Relaxed surfaces of La2PdGa7 (P4mm)

Miller indices refer to the conventional cell with roughly a = 4.4 Å, c = 10.5 Å. A slab's termination, or an adsorbate's site, needn't be the most stable one. Unless it was free, the lattice is the bulk crystal's, which may come from another functional.

A (112) slab (21 Ga, 6 La and 3 Pd atoms), relaxed in RPBE with the first 10 atoms held:
30
Lattice="6.3047 0 0 0 12.4316 0 0 0 22.4053" pbc="T T F"
Pd 3.152 1.706 10.537
Ga 3.152 8.012 10.59
Ga 1.576 5.997 11.233
Ga 4.729 5.997 11.233
La 0 2.952 11.27
La 0 9.215 11.298
Ga 1.576 12.283 11.275
Ga 4.729 12.283 11.275
Ga 3.152 3.858 11.803
Ga 3.152 10.185 11.868
Ga 0 9.274 7.949
Ga 1.817 7.472 8.266
Ga 4.488 7.472 8.266
Pd 0 3.169 8.381
Ga 1.644 1.219 8.488
Ga 4.661 1.219 8.488
La 3.152 4.404 8.677
La 3.152 10.685 8.709
Ga 0 11.658 8.848
Ga 0 5.64 8.871
Pd 0 0.164 13.338
Ga 0 6.392 13.608
La 3.152 1.416 13.863
La 3.152 7.648 13.877
Ga 1.796 4.485 14.126
Ga 4.509 4.485 14.126
Ga 1.726 10.79 14.113
Ga 4.579 10.79 14.113
Ga 0 2.462 14.455
Ga 0 8.849 14.586

A (112) slab (21 Ga, 6 La and 3 Pd atoms), relaxed in RPBE with the first 12 atoms held:
30
Lattice="6.3047 0 0 0 12.4316 0 0 0 22.4053" pbc="T T F"
Ga 0 9.274 6.699
Ga 1.817 7.472 7.016
Ga 4.488 7.472 7.016
Pd 0 3.169 7.131
Ga 1.644 1.219 7.238
Ga 4.661 1.219 7.238
La 3.152 4.404 7.427
La 3.152 10.685 7.459
Ga 0 5.64 7.621
Ga 0 11.658 7.598
Pd 3.152 1.706 9.287
Ga 3.152 8.012 9.34
La 0 2.994 9.879
La 0 9.138 10.015
Ga 1.46 12.237 9.955
Ga 4.844 12.237 9.955
Ga 1.44 6.095 10.065
Ga 4.864 6.095 10.065
Ga 3.152 4.037 10.483
Ga 3.152 10.234 10.588
Pd 0 0.184 12.08
La 3.152 1.439 12.418
Ga 0 6.426 12.531
La 3.152 7.677 12.619
Ga 1.812 4.509 12.856
Ga 4.493 4.509 12.856
Ga 1.739 10.832 12.86
Ga 4.566 10.832 12.86
Ga 0 2.502 13.094
Ga 0 8.919 13.325

A (112) slab (21 Ga, 6 La and 3 Pd atoms), relaxed in RPBE with the first 18 atoms held:
30
Lattice="6.3047 0 0 0 12.4316 0 0 0 22.4053" pbc="T T F"
Ga 0 8.849 6.569
Ga 0 2.462 6.7
Ga 1.796 4.485 7.03
Ga 4.509 4.485 7.03
Ga 1.726 10.79 7.043
Ga 4.579 10.79 7.043
La 3.152 1.416 7.292
La 3.152 7.648 7.279
Ga 0 6.392 7.547
Pd 0 0.164 7.817
Ga 3.152 10.185 9.287
Ga 3.152 3.858 9.352
La 0 2.952 9.885
Ga 1.576 5.997 9.922
Ga 4.729 5.997 9.922
La 0 9.215 9.857
Ga 1.576 12.283 9.881
Ga 4.729 12.283 9.881
Ga 3.152 7.987 10.52
Pd 3.152 1.697 10.56
Ga 0 5.631 12.295
Ga 0 11.674 12.32
La 3.152 10.671 12.439
La 3.152 4.399 12.474
Ga 1.671 1.224 12.652
Ga 4.634 1.224 12.652
Pd 0 3.156 12.767
Ga 1.819 7.474 12.86
Ga 4.486 7.474 12.86
Ga 0 9.277 13.189

A (112) slab with H added as an adsorbate (21 Ga, 1 H, 6 La and 3 Pd atoms), relaxed in RPBE with the first 18 atoms held:
31
Lattice="6.3047 0 0 0 12.4316 0 0 0 22.4053" pbc="T T F"
Ga 0 8.849 6.569
Ga 0 2.462 6.7
Ga 1.796 4.485 7.03
Ga 4.509 4.485 7.03
Ga 1.726 10.79 7.043
Ga 4.579 10.79 7.043
La 3.152 1.416 7.292
La 3.152 7.648 7.279
Ga 0 6.392 7.547
Pd 0 0.164 7.817
Ga 3.152 10.185 9.287
Ga 3.152 3.858 9.352
La 0 2.952 9.885
Ga 1.576 5.997 9.922
Ga 4.729 5.997 9.922
La 0 9.215 9.857
Ga 1.576 12.283 9.881
Ga 4.729 12.283 9.881
Ga 3.154 7.988 10.511
Pd 3.179 1.696 10.567
Ga 6.275 5.571 12.289
La 3.124 10.677 12.447
Ga 6.29 11.749 12.419
La 3.076 4.368 12.509
Ga 1.661 1.277 12.629
Ga 4.44 1.147 12.809
Ga 1.771 7.464 12.825
Ga 4.465 7.451 12.843
Pd 6.201 3.113 12.912
Ga 6.263 9.286 13.168
H 4.664 2.753 13.752

A (112) slab with H added as an adsorbate (21 Ga, 1 H, 6 La and 3 Pd atoms), relaxed in RPBE with the first 12 atoms held:
31
Lattice="6.3047 0 0 0 12.4316 0 0 0 22.4053" pbc="T T F"
Ga 0 9.274 6.699
Ga 1.817 7.472 7.016
Ga 4.488 7.472 7.016
Pd 0 3.169 7.131
Ga 1.644 1.219 7.238
Ga 4.661 1.219 7.238
La 3.152 4.404 7.427
La 3.152 10.685 7.459
Ga 0 5.64 7.621
Ga 0 11.658 7.598
Pd 3.152 1.706 9.287
Ga 3.152 8.012 9.34
La 0 3.033 9.894
Ga 1.441 6.082 10.041
Ga 4.864 6.082 10.041
Ga 1.457 12.258 9.968
Ga 4.848 12.258 9.968
La 0 9.181 10.198
Ga 3.152 4.034 10.502
Ga 3.152 10.254 10.541
Pd 0 0.172 12.097
La 3.152 1.425 12.435
Ga 0 6.407 12.459
La 3.152 7.622 12.564
Ga 1.785 10.823 12.815
Ga 4.519 10.823 12.815
Ga 1.798 4.501 12.871
Ga 4.507 4.501 12.871
Ga 0 2.484 13.131
Ga 0 8.93 13.409
H 0 8.792 14.998

A (112) slab with S added as an adsorbate (21 Ga, 6 La, 3 Pd and 1 S atoms), relaxed in RPBE with the first 18 atoms held:
31
Lattice="6.3047 0 0 0 12.4316 0 0 0 22.4053" pbc="T T F"
Ga 0 8.849 6.569
Ga 0 2.462 6.7
Ga 1.796 4.485 7.03
Ga 4.509 4.485 7.03
Ga 1.726 10.79 7.043
Ga 4.579 10.79 7.043
La 3.152 1.416 7.292
La 3.152 7.648 7.279
Ga 0 6.392 7.547
Pd 0 0.164 7.817
Ga 3.152 10.185 9.287
Ga 3.152 3.858 9.352
La 0 2.952 9.885
Ga 1.576 5.997 9.922
Ga 4.729 5.997 9.922
La 0 9.215 9.857
Ga 1.576 12.283 9.881
Ga 4.729 12.283 9.881
Ga 3.152 7.989 10.503
Pd 3.152 1.703 10.625
Ga 0 11.667 12.041
Ga 0 5.78 12.3
La 3.152 4.526 12.489
La 3.152 10.745 12.504
Ga 1.58 1.363 12.642
Ga 4.724 1.363 12.642
Pd 0 3.323 12.743
Ga 1.822 7.585 12.859
Ga 4.483 7.585 12.859
Ga 0 9.39 13.225
S 3.152 0.567 14.276

A (112) slab with S added as an adsorbate (21 Ga, 6 La, 3 Pd and 1 S atoms), relaxed in RPBE with the first 12 atoms held:
31
Lattice="6.3047 0 0 0 12.4316 0 0 0 22.4053" pbc="T T F"
Ga 0 9.274 6.699
Ga 1.817 7.472 7.016
Ga 4.488 7.472 7.016
Pd 0 3.169 7.131
Ga 1.644 1.219 7.238
Ga 4.661 1.219 7.238
La 3.152 4.404 7.427
La 3.152 10.685 7.459
Ga 0 5.64 7.621
Ga 0 11.658 7.598
Pd 3.152 1.706 9.287
Ga 3.152 8.012 9.34
La 0.009 3.006 9.887
Ga 4.834 12.233 9.923
Ga 1.463 6.088 10.009
Ga 4.865 6.094 10.01
La 6.302 9.137 10.012
Ga 1.466 12.22 9.977
Ga 3.18 4.035 10.48
Ga 3.208 10.211 10.656
Pd 6.236 0.237 12.073
La 3.115 1.512 12.439
Ga 0.044 6.391 12.398
La 3.252 7.638 12.685
Ga 1.814 4.513 12.828
Ga 1.666 10.937 12.806
Ga 4.508 4.526 12.872
Ga 6.282 2.536 13.118
Ga 4.456 11.061 13.05
Ga 0.323 8.769 13.451
S 4.659 9.252 14.605
